Relaxed surfaces of Cu2SnBeS4 (I-4)

Miller indices refer to the conventional cell with roughly a = 5.3 Å, c = 10.4 Å. A slab's termination, or an adsorbate's site, needn't be the most stable one. Unless it was free, the lattice is the bulk crystal's, which may come from another functional.

A (102) slab (12 Be, 24 Cu, 48 S and 12 Sn atoms), relaxed in r2SCAN+rVV10 with the first 44 atoms held:
96
Lattice="10.5715 0 0 0 14.8283 0 0 0 25.3997" pbc="T T F"
S 1.308 14.749 10.847
S 6.594 14.749 10.847
Cu 2.643 1.762 11.034
Cu 7.929 1.762 11.034
Be 2.643 5.469 11.034
Be 7.929 5.469 11.034
S 1.334 7.135 11.043
S 6.62 7.135 11.043
Sn 2.643 9.176 11.034
Sn 7.929 9.176 11.034
Cu 2.643 12.883 11.034
Cu 7.929 12.883 11.034
S 1.462 3.712 11.113
S 6.747 3.712 11.113
S 1.181 11.107 11.131
S 6.467 11.107 11.131
S 3.951 5.451 12.7
S 9.237 5.451 12.7
Cu 0 3.584 12.887
Cu 5.286 3.584 12.887
Cu 0 7.292 12.887
Cu 5.286 7.292 12.887
Be 0 10.999 12.887
Be 5.286 10.999 12.887
S 3.977 12.665 12.896
S 9.263 12.665 12.896
Sn 0 14.706 12.887
Sn 5.286 14.706 12.887
S 3.824 1.809 12.985
S 9.11 1.809 12.985
S 4.104 9.242 12.966
S 9.39 9.242 12.966
S 1.308 10.98 14.553
S 6.594 10.98 14.553
Be 2.643 1.7 14.74
Be 7.929 1.7 14.74
S 1.334 3.367 14.75
S 6.62 3.367 14.75
Sn 2.643 5.407 14.74
Sn 7.929 5.407 14.74
Cu 2.643 9.114 14.74
Cu 7.929 9.114 14.74
Cu 2.643 12.821 14.74
Cu 7.929 12.821 14.74
Sn 8.093 12.901 7.05
Sn 2.756 12.998 6.979
S 1.167 7.633 7.079
S 6.83 3.629 7.153
S 6.747 7.521 7.297
S 6.595 10.915 7.348
S 1.281 10.984 7.303
S 0.918 14.778 7.322
S 6.398 14.737 7.389
Be 2.184 9.229 7.7
Cu 7.596 5.588 7.782
Be 7.605 9.234 7.781
Cu 7.644 1.67 7.887
Cu 2.266 6.064 8.004
Cu 2.32 1.345 8.119
Sn 0.423 3.67 8.775
Cu 0.045 7.27 9.033
Cu 5.349 7.393 9.032
S 3.902 9.222 8.96
S 9.279 9.227 9.022
Sn 5.405 3.645 9.076
Cu 5.23 11.139 9.141
Be 5.315 14.626 9.141
Cu 0.007 11.167 9.154
S 3.999 13.015 9.239
Be 10.492 14.73 9.156
S 4.098 1.601 9.266
S 9.372 1.692 9.268
S 9.196 5.523 9.335
S 3.896 5.575 9.303
S 9.309 13.007 9.284
S 6.495 7.366 14.809
S 6.711 14.748 14.847
S 1.134 7.396 14.883
S 1.44 14.751 14.865
Cu 4.874 3.472 16.099
Cu 10.168 3.604 16.097
Cu 4.829 14.535 16.15
Cu 10.133 14.686 16.137
Be 4.974 7.242 16.153
Be 10.08 7.333 16.16
S 3.808 1.618 16.423
S 9.095 1.75 16.425
S 9.171 9.205 16.589
S 4.097 5.489 16.676
S 9.298 5.585 16.742
S 3.91 8.855 16.669
Sn 5.512 10.688 16.687
S 9.152 12.811 16.659
S 4.011 12.619 16.794
Sn 0.464 11.247 16.971
S 7.546 9.407 17.899

A (102) slab (9 Be, 18 Cu, 36 S and 9 Sn atoms), relaxed in r2SCAN+rVV10 with the first 24 atoms held:
72
Lattice="5.2858 0 0 0 14.8283 0 0 0 29.3911" pbc="T T F"
S 3.951 5.451 12.7
Cu 0 3.584 12.887
Cu 0 7.292 12.887
Be 0 10.999 12.887
S 3.977 12.665 12.896
Sn 0 14.706 12.887
S 3.824 1.809 12.985
S 4.104 9.242 12.966
S 1.308 10.98 14.553
Be 2.643 1.7 14.74
S 1.334 3.367 14.75
Sn 2.643 5.407 14.74
Cu 2.643 9.114 14.74
Cu 2.643 12.821 14.74
S 1.181 7.339 14.838
S 1.462 14.772 14.82
S 3.951 1.682 16.406
Cu 0 3.523 16.593
Be 0 7.23 16.593
S 3.977 8.897 16.603
Sn 0 10.937 16.593
Cu 0 14.644 16.593
S 4.104 5.473 16.673
S 3.824 12.869 16.691
Sn 2.83 12.944 7.025
S 1.418 3.651 7.151
S 1.399 7.572 7.256
S 1.327 10.943 7.302
S 1.069 14.719 7.392
Cu 2.189 5.621 7.744
Cu 2.255 1.698 7.829
Be 2.303 9.254 7.75
Cu 0.065 7.347 9.047
S 3.984 9.239 8.996
Sn 0.03 3.626 9.1
Cu 0.005 11.158 9.116
S 4.004 1.572 9.198
Be 0.014 14.642 9.161
S 3.85 5.606 9.263
S 4.021 13.001 9.286
S 1.319 14.754 10.866
Cu 2.646 1.787 11.012
Be 2.64 5.467 11.02
S 1.325 7.141 11.038
Sn 2.657 9.174 11.028
Cu 2.621 12.872 11.05
S 1.439 3.724 11.11
S 1.171 11.093 11.121
S 1.299 7.211 18.274
Cu 2.616 5.324 18.438
S 1.331 14.428 18.442
Sn 2.653 1.631 18.47
S 1.153 3.538 18.537
Cu 2.647 9.04 18.457
S 1.475 11.001 18.514
Be 2.661 12.761 18.474
S 3.951 12.785 20.109
S 3.962 5.097 20.285
Sn 5.273 7.131 20.334
S 4.085 1.646 20.447
Be 0.038 3.426 20.397
S 3.909 9.158 20.354
Cu 0.033 10.994 20.354
Cu 0.116 14.547 20.399
Be 2.329 9.073 21.643
Cu 2.197 1.503 21.722
Cu 2.241 5.267 21.658
S 1.188 3.423 22.053
S 1.49 7.294 22.217
S 1.339 10.702 22.189
Sn 2.918 12.664 22.433
S 1.219 14.491 22.353
